Relaxed structures from a DFT study of the reaction Cl* + H* → HCl(g) (recombinative desorption) at the two atoms of one dimer (Ge-Cl and Ge-H) on otherwise clean Ge(001)-2×1, strained by −1.5% in its plane

They can include metastable forms and reference structures, such as a clean host or a free molecule. Learned potentials proposed many of the starting structures, and made any amorphous part.

A slab (ClGe112H33), relaxed in r2SCAN+rVV10 with the first 64 atoms held:
146
Lattice="15.761 0 0 0 15.761 0 0 0 25" pbc="T T F"
H 1.97 0.81 6
H 5.91 0.81 6
H 9.851 0.81 6
H 13.791 0.81 6
H 1.97 3.13 6
H 5.91 3.13 6
H 9.851 3.13 6
H 13.791 3.13 6
H 1.97 4.751 6
H 5.91 4.751 6
H 9.851 4.751 6
H 13.791 4.751 6
H 1.97 7.07 6
H 5.91 7.07 6
H 9.851 7.07 6
H 13.791 7.07 6
H 1.97 8.691 6
H 5.91 8.691 6
H 9.851 8.691 6
H 13.791 8.691 6
H 1.97 11.01 6
H 5.91 11.01 6
H 9.851 11.01 6
H 13.791 11.01 6
H 1.97 12.631 6
H 5.91 12.631 6
H 9.851 12.631 6
H 13.791 12.631 6
H 1.97 14.951 6
H 5.91 14.951 6
H 9.851 14.951 6
H 13.791 14.951 6
Ge 1.97 1.97 7.013
Ge 5.91 1.97 7.013
Ge 9.851 1.97 7.013
Ge 13.791 1.97 7.013
Ge 1.97 5.91 7.013
Ge 5.91 5.91 7.013
Ge 9.851 5.91 7.013
Ge 13.791 5.91 7.013
Ge 1.97 9.851 7.013
Ge 5.91 9.851 7.013
Ge 9.851 9.851 7.013
Ge 13.791 9.851 7.013
Ge 1.97 13.791 7.013
Ge 5.91 13.791 7.013
Ge 9.851 13.791 7.013
Ge 13.791 13.791 7.013
Ge 0 1.97 8.442
Ge 3.94 1.97 8.442
Ge 7.88 1.97 8.442
Ge 11.821 1.97 8.442
Ge 0 5.91 8.442
Ge 3.94 5.91 8.442
Ge 7.88 5.91 8.442
Ge 11.821 5.91 8.442
Ge 0 9.851 8.442
Ge 3.94 9.851 8.442
Ge 7.88 9.851 8.442
Ge 11.821 9.851 8.442
Ge 0 13.791 8.442
Ge 3.94 13.791 8.442
Ge 7.88 13.791 8.442
Ge 11.821 13.791 8.442
Ge 3.955 -0.001 9.868
Ge 7.821 0 9.872
Ge 11.831 -0.001 9.87
Ge 15.699 0 9.869
Ge 3.995 3.938 9.865
Ge 7.867 3.938 9.862
Ge 11.88 3.939 9.869
Ge 15.744 3.941 9.866
Ge 3.951 7.88 9.866
Ge 7.833 7.881 9.865
Ge 11.844 7.88 9.863
Ge 15.699 7.881 9.871
Ge 3.994 11.823 9.865
Ge 7.868 11.823 9.863
Ge 11.88 11.822 9.869
Ge 15.744 11.821 9.866
Ge 1.943 0.001 11.209
Ge 9.821 0 11.222
Ge 1.994 3.943 11.209
Ge 9.873 3.945 11.207
Ge 1.943 7.881 11.213
Ge 9.836 7.881 11.205
Ge 1.994 11.823 11.209
Ge 9.874 11.819 11.208
Ge 5.883 -0.001 11.387
Ge 13.76 0 11.384
Ge 5.937 3.93 11.37
Ge 13.82 3.945 11.385
Ge 5.89 7.88 11.368
Ge 13.764 7.88 11.391
Ge 5.937 11.829 11.371
Ge 13.82 11.815 11.385
Ge 1.97 1.973 12.613
Ge 9.857 1.979 12.622
Ge 1.972 5.91 12.621
Ge 9.896 5.909 12.598
Ge 1.973 9.854 12.616
Ge 9.895 9.853 12.597
Ge 1.971 13.793 12.618
Ge 9.857 13.784 12.626
Ge 5.888 5.905 12.829
Ge 5.887 9.854 12.831
Ge 5.91 1.971 12.86
Ge 13.795 1.971 12.855
Ge 13.782 5.906 12.866
Ge 13.782 9.854 12.867
Ge 5.911 13.787 12.86
Ge 13.795 13.789 12.854
Ge 7.961 5.91 14.141
Ge 7.961 9.849 14.141
Ge 0.081 1.836 14.217
Ge 7.96 1.823 14.223
Ge 3.86 2.104 14.215
Ge 11.752 2.104 14.222
Ge 3.864 5.771 14.224
Ge 11.724 5.809 14.214
Ge 0.076 6.042 14.215
Ge 0.078 9.713 14.213
Ge 3.86 9.985 14.22
Ge 11.723 9.951 14.213
Ge 3.864 13.653 14.219
Ge 11.755 13.655 14.226
Ge 0.079 13.921 14.218
Ge 7.958 13.935 14.226
Ge 10.846 -0.001 15.019
Ge 0.983 3.941 15.021
Ge 8.927 3.884 15.049
Ge 2.965 7.877 15.023
Ge 0.981 11.815 15.019
Ge 2.959 15.758 15.016
Ge 8.929 11.874 15.053
Ge 8.717 7.879 15.375
Ge 11.212 7.88 15.405
Ge 0.582 -0.001 15.858
Ge 8.467 -0.001 15.863
Ge 3.364 3.934 15.865
Ge 11.301 3.957 15.864
Ge 0.584 7.878 15.856
Ge 3.363 11.82 15.866
Ge 11.304 11.801 15.864
H 11.634 7.882 16.883
Cl 7.856 7.879 17.389

A slab (Ge112H32), relaxed in r2SCAN+rVV10 with the first 64 atoms held:
144
Lattice="15.761 0 0 0 15.761 0 0 0 25" pbc="T T F"
H 1.97 0.81 6
H 5.91 0.81 6
H 9.851 0.81 6
H 13.791 0.81 6
H 1.97 3.13 6
H 5.91 3.13 6
H 9.851 3.13 6
H 13.791 3.13 6
H 1.97 4.751 6
H 5.91 4.751 6
H 9.851 4.751 6
H 13.791 4.751 6
H 1.97 7.07 6
H 5.91 7.07 6
H 9.851 7.07 6
H 13.791 7.07 6
H 1.97 8.691 6
H 5.91 8.691 6
H 9.851 8.691 6
H 13.791 8.691 6
H 1.97 11.01 6
H 5.91 11.01 6
H 9.851 11.01 6
H 13.791 11.01 6
H 1.97 12.631 6
H 5.91 12.631 6
H 9.851 12.631 6
H 13.791 12.631 6
H 1.97 14.951 6
H 5.91 14.951 6
H 9.851 14.951 6
H 13.791 14.951 6
Ge 1.97 1.97 7.013
Ge 5.91 1.97 7.013
Ge 9.851 1.97 7.013
Ge 13.791 1.97 7.013
Ge 1.97 5.91 7.013
Ge 5.91 5.91 7.013
Ge 9.851 5.91 7.013
Ge 13.791 5.91 7.013
Ge 1.97 9.851 7.013
Ge 5.91 9.851 7.013
Ge 9.851 9.851 7.013
Ge 13.791 9.851 7.013
Ge 1.97 13.791 7.013
Ge 5.91 13.791 7.013
Ge 9.851 13.791 7.013
Ge 13.791 13.791 7.013
Ge 0 1.97 8.442
Ge 3.94 1.97 8.442
Ge 7.88 1.97 8.442
Ge 11.821 1.97 8.442
Ge 0 5.91 8.442
Ge 3.94 5.91 8.442
Ge 7.88 5.91 8.442
Ge 11.821 5.91 8.442
Ge 0 9.851 8.442
Ge 3.94 9.851 8.442
Ge 7.88 9.851 8.442
Ge 11.821 9.851 8.442
Ge 0 13.791 8.442
Ge 3.94 13.791 8.442
Ge 7.88 13.791 8.442
Ge 11.821 13.791 8.442
Ge 3.958 -0.001 9.869
Ge 7.824 0 9.871
Ge 11.836 0 9.868
Ge 15.702 0 9.868
Ge 3.994 3.939 9.866
Ge 7.865 3.938 9.86
Ge 11.877 3.941 9.871
Ge 15.737 3.942 9.868
Ge 3.949 7.88 9.866
Ge 7.837 7.88 9.863
Ge 11.845 7.88 9.866
Ge 15.696 7.881 9.87
Ge 3.993 11.822 9.866
Ge 7.866 11.823 9.861
Ge 11.877 11.82 9.871
Ge 15.737 11.82 9.868
Ge 1.945 0 11.209
Ge 9.826 0 11.216
Ge 1.991 3.941 11.206
Ge 9.866 3.943 11.208
Ge 1.94 7.881 11.213
Ge 9.834 7.881 11.21
Ge 1.991 11.823 11.206
Ge 9.867 11.821 11.21
Ge 5.887 -0.001 11.388
Ge 13.764 0 11.383
Ge 5.939 3.928 11.371
Ge 13.814 3.954 11.394
Ge 5.894 7.879 11.363
Ge 13.766 7.88 11.396
Ge 5.939 11.83 11.371
Ge 13.814 11.806 11.394
Ge 1.972 1.973 12.612
Ge 9.862 1.973 12.618
Ge 1.971 5.907 12.618
Ge 9.923 5.91 12.609
Ge 1.972 9.855 12.614
Ge 9.922 9.853 12.609
Ge 1.973 13.791 12.617
Ge 9.862 13.791 12.622
Ge 5.889 5.909 12.827
Ge 5.888 9.848 12.828
Ge 5.914 1.972 12.863
Ge 13.798 1.972 12.852
Ge 13.764 5.915 12.883
Ge 13.764 9.845 12.884
Ge 5.915 13.787 12.862
Ge 13.798 13.788 12.851
Ge 0.083 1.838 14.215
Ge 7.968 1.823 14.221
Ge 3.862 2.105 14.215
Ge 11.757 2.107 14.22
Ge 3.863 5.771 14.22
Ge 7.946 5.899 14.187
Ge 0.072 6.045 14.212
Ge 0.075 9.713 14.211
Ge 7.945 9.857 14.187
Ge 3.861 9.986 14.218
Ge 3.866 13.654 14.218
Ge 11.76 13.653 14.224
Ge 0.081 13.921 14.218
Ge 7.967 13.934 14.223
Ge 11.719 5.908 14.266
Ge 11.718 9.853 14.266
Ge 10.855 -0.001 15.017
Ge 0.978 3.945 15.02
Ge 8.973 3.878 15.037
Ge 2.963 7.878 15.017
Ge 9.067 7.878 15.045
Ge 0.98 11.813 15.019
Ge 8.971 11.879 15.038
Ge 2.961 15.759 15.016
Ge 11.33 3.979 15.842
Ge 11.41 7.881 15.809
Ge 11.329 11.781 15.843
Ge 0.584 0 15.856
Ge 8.475 -0.001 15.862
Ge 3.362 3.935 15.863
Ge 0.587 7.879 15.852
Ge 3.364 11.822 15.863

A slab (Ge112H32), relaxed in r2SCAN+rVV10 with the first 64 atoms held:
144
Lattice="15.761 0 0 0 15.761 0 0 0 25" pbc="T T F"
H 1.97 0.81 6
H 5.91 0.81 6
H 9.851 0.81 6
H 13.791 0.81 6
H 1.97 3.13 6
H 5.91 3.13 6
H 9.851 3.13 6
H 13.791 3.13 6
H 1.97 4.751 6
H 5.91 4.751 6
H 9.851 4.751 6
H 13.791 4.751 6
H 1.97 7.07 6
H 5.91 7.07 6
H 9.851 7.07 6
H 13.791 7.07 6
H 1.97 8.691 6
H 5.91 8.691 6
H 9.851 8.691 6
H 13.791 8.691 6
H 1.97 11.01 6
H 5.91 11.01 6
H 9.851 11.01 6
H 13.791 11.01 6
H 1.97 12.631 6
H 5.91 12.631 6
H 9.851 12.631 6
H 13.791 12.631 6
H 1.97 14.951 6
H 5.91 14.951 6
H 9.851 14.951 6
H 13.791 14.951 6
Ge 1.97 1.97 7.013
Ge 5.91 1.97 7.013
Ge 9.851 1.97 7.013
Ge 13.791 1.97 7.013
Ge 1.97 5.91 7.013
Ge 5.91 5.91 7.013
Ge 9.851 5.91 7.013
Ge 13.791 5.91 7.013
Ge 1.97 9.851 7.013
Ge 5.91 9.851 7.013
Ge 9.851 9.851 7.013
Ge 13.791 9.851 7.013
Ge 1.97 13.791 7.013
Ge 5.91 13.791 7.013
Ge 9.851 13.791 7.013
Ge 13.791 13.791 7.013
Ge 0 1.97 8.442
Ge 3.94 1.97 8.442
Ge 7.88 1.97 8.442
Ge 11.821 1.97 8.442
Ge 0 5.91 8.442
Ge 3.94 5.91 8.442
Ge 7.88 5.91 8.442
Ge 11.821 5.91 8.442
Ge 0 9.851 8.442
Ge 3.94 9.851 8.442
Ge 7.88 9.851 8.442
Ge 11.821 9.851 8.442
Ge 0 13.791 8.442
Ge 3.94 13.791 8.442
Ge 7.88 13.791 8.442
Ge 11.821 13.791 8.442
Ge 3.952 0 9.866
Ge 7.817 0 9.869
Ge 11.832 0 9.865
Ge 15.698 0 9.869
Ge 4.003 3.94 9.868
Ge 7.869 3.94 9.866
Ge 11.883 3.94 9.868
Ge 15.749 3.941 9.866
Ge 3.952 7.88 9.866
Ge 7.817 7.881 9.869
Ge 11.832 7.88 9.866
Ge 15.698 7.881 9.869
Ge 4.003 11.821 9.869
Ge 7.869 11.821 9.866
Ge 11.883 11.821 9.868
Ge 15.749 11.822 9.865
Ge 1.941 0.001 11.209
Ge 2 3.943 11.208
Ge 9.88 3.94 11.209
Ge 1.941 7.882 11.209
Ge 9.821 7.878 11.209
Ge 2 11.824 11.208
Ge 9.88 11.82 11.209
Ge 9.821 15.759 11.208
Ge 5.877 -0.001 11.381
Ge 13.757 0 11.381
Ge 5.943 3.94 11.382
Ge 13.824 3.94 11.381
Ge 5.877 7.881 11.381
Ge 13.758 7.88 11.381
Ge 5.943 11.82 11.382
Ge 13.824 11.82 11.381
Ge 1.97 1.973 12.614
Ge 9.85 1.969 12.613
Ge 1.97 5.912 12.618
Ge 9.85 5.909 12.619
Ge 9.85 9.849 12.615
Ge 1.97 9.853 12.614
Ge 1.97 13.793 12.619
Ge 9.849 13.79 12.617
Ge 5.91 1.969 12.854
Ge 13.79 1.971 12.854
Ge 5.91 5.911 12.853
Ge 13.791 5.91 12.853
Ge 5.91 9.85 12.856
Ge 13.791 9.85 12.854
Ge 5.91 13.79 12.854
Ge 13.79 13.791 12.852
Ge 0.077 1.835 14.213
Ge 7.957 1.836 14.212
Ge 3.862 2.102 14.213
Ge 11.743 2.107 14.213
Ge 3.865 5.774 14.216
Ge 11.746 5.777 14.216
Ge 0.075 6.042 14.216
Ge 7.954 6.047 14.217
Ge 0.076 9.713 14.213
Ge 7.958 9.717 14.214
Ge 3.862 9.983 14.214
Ge 11.744 9.986 14.213
Ge 3.865 13.654 14.218
Ge 11.745 13.656 14.214
Ge 0.074 13.924 14.215
Ge 7.956 13.925 14.216
Ge 10.843 0.001 15.012
Ge 0.979 3.938 15.015
Ge 8.855 3.942 15.013
Ge 2.96 7.878 15.014
Ge 10.844 7.882 15.015
Ge 0.975 11.818 15.015
Ge 8.86 11.821 15.015
Ge 2.96 15.758 15.014
Ge 0.579 -0.001 15.856
Ge 8.462 0.001 15.855
Ge 3.36 3.937 15.857
Ge 11.235 3.941 15.856
Ge 0.581 7.879 15.856
Ge 8.463 7.882 15.858
Ge 3.355 11.817 15.858
Ge 11.24 11.821 15.856

A slab (ClGe112H33), relaxed in r2SCAN+rVV10 with the first 64 atoms held:
146
Lattice="15.761 0 0 0 15.761 0 0 0 25" pbc="T T F"
H 1.97 0.81 6
H 5.91 0.81 6
H 9.851 0.81 6
H 13.791 0.81 6
H 1.97 3.13 6
H 5.91 3.13 6
H 9.851 3.13 6
H 13.791 3.13 6
H 1.97 4.751 6
H 5.91 4.751 6
H 9.851 4.751 6
H 13.791 4.751 6
H 1.97 7.07 6
H 5.91 7.07 6
H 9.851 7.07 6
H 13.791 7.07 6
H 1.97 8.691 6
H 5.91 8.691 6
H 9.851 8.691 6
H 13.791 8.691 6
H 1.97 11.01 6
H 5.91 11.01 6
H 9.851 11.01 6
H 13.791 11.01 6
H 1.97 12.631 6
H 5.91 12.631 6
H 9.851 12.631 6
H 13.791 12.631 6
H 1.97 14.951 6
H 5.91 14.951 6
H 9.851 14.951 6
H 13.791 14.951 6
Ge 1.97 1.97 7.013
Ge 5.91 1.97 7.013
Ge 9.851 1.97 7.013
Ge 13.791 1.97 7.013
Ge 1.97 5.91 7.013
Ge 5.91 5.91 7.013
Ge 9.851 5.91 7.013
Ge 13.791 5.91 7.013
Ge 1.97 9.851 7.013
Ge 5.91 9.851 7.013
Ge 9.851 9.851 7.013
Ge 13.791 9.851 7.013
Ge 1.97 13.791 7.013
Ge 5.91 13.791 7.013
Ge 9.851 13.791 7.013
Ge 13.791 13.791 7.013
Ge 0 1.97 8.442
Ge 3.94 1.97 8.442
Ge 7.88 1.97 8.442
Ge 11.821 1.97 8.442
Ge 0 5.91 8.442
Ge 3.94 5.91 8.442
Ge 7.88 5.91 8.442
Ge 11.821 5.91 8.442
Ge 0 9.851 8.442
Ge 3.94 9.851 8.442
Ge 7.88 9.851 8.442
Ge 11.821 9.851 8.442
Ge 0 13.791 8.442
Ge 3.94 13.791 8.442
Ge 7.88 13.791 8.442
Ge 11.821 13.791 8.442
Ge 4.001 0 9.87
Ge 7.87 0 9.871
Ge 11.88 0 9.871
Ge 15.747 0 9.868
Ge 3.955 3.941 9.865
Ge 7.821 3.939 9.87
Ge 11.834 3.938 9.862
Ge 15.705 3.939 9.866
Ge 4.003 7.881 9.872
Ge 7.86 7.88 9.864
Ge 11.87 7.88 9.867
Ge 15.751 7.882 9.868
Ge 3.957 11.821 9.865
Ge 7.822 11.821 9.87
Ge 11.836 11.823 9.86
Ge 15.705 11.822 9.867
Ge 1.997 0.003 11.211
Ge 1.945 3.944 11.209
Ge 9.829 3.939 11.207
Ge 2 7.883 11.212
Ge 9.867 7.879 11.208
Ge 1.945 11.823 11.209
Ge 9.831 11.81 11.203
Ge 9.881 15.758 11.223
Ge 5.942 0.001 11.385
Ge 13.819 0.001 11.386
Ge 5.878 3.942 11.382
Ge 13.762 3.934 11.372
Ge 5.94 7.88 11.39
Ge 13.813 7.882 11.373
Ge 5.879 11.82 11.382
Ge 13.762 11.829 11.372
Ge 1.968 1.975 12.614
Ge 9.843 1.975 12.625
Ge 1.97 5.912 12.619
Ge 9.813 5.905 12.597
Ge 1.97 9.855 12.619
Ge 9.814 9.851 12.601
Ge 1.968 13.793 12.616
Ge 9.844 13.775 12.616
Ge 13.809 5.906 12.835
Ge 13.807 9.856 12.835
Ge 5.903 1.972 12.856
Ge 13.789 1.973 12.856
Ge 5.913 5.904 12.862
Ge 5.915 9.857 12.859
Ge 5.908 13.79 12.855
Ge 13.79 13.789 12.858
Ge 3.857 1.835 14.218
Ge 11.742 1.832 14.223
Ge 0.075 2.102 14.213
Ge 7.946 2.109 14.228
Ge 0.078 5.772 14.219
Ge 7.973 5.782 14.199
Ge 11.738 5.933 14.151
Ge 3.863 6.044 14.219
Ge 3.868 9.712 14.216
Ge 11.736 9.83 14.155
Ge 0.076 9.982 14.218
Ge 7.972 9.979 14.2
Ge 0.075 13.65 14.22
Ge 7.954 13.657 14.215
Ge 3.86 13.924 14.216
Ge 11.74 13.935 14.219
Ge 8.858 0.004 15.012
Ge 2.958 3.942 15.021
Ge 10.778 3.894 15.05
Ge 0.985 7.878 15.015
Ge 2.962 11.816 15.015
Ge 10.778 11.872 15.047
Ge 0.975 15.756 15.017
Ge 8.532 7.88 15.328
Ge 11.027 7.88 15.437
Ge 11.233 0.002 15.857
Ge 0.574 3.935 15.859
Ge 8.402 3.958 15.875
Ge 3.361 7.879 15.862
Ge 0.581 11.816 15.864
Ge 8.401 11.811 15.869
Ge 3.352 15.759 15.859
H 11.59 7.878 16.865
Cl 7.797 7.877 17.394
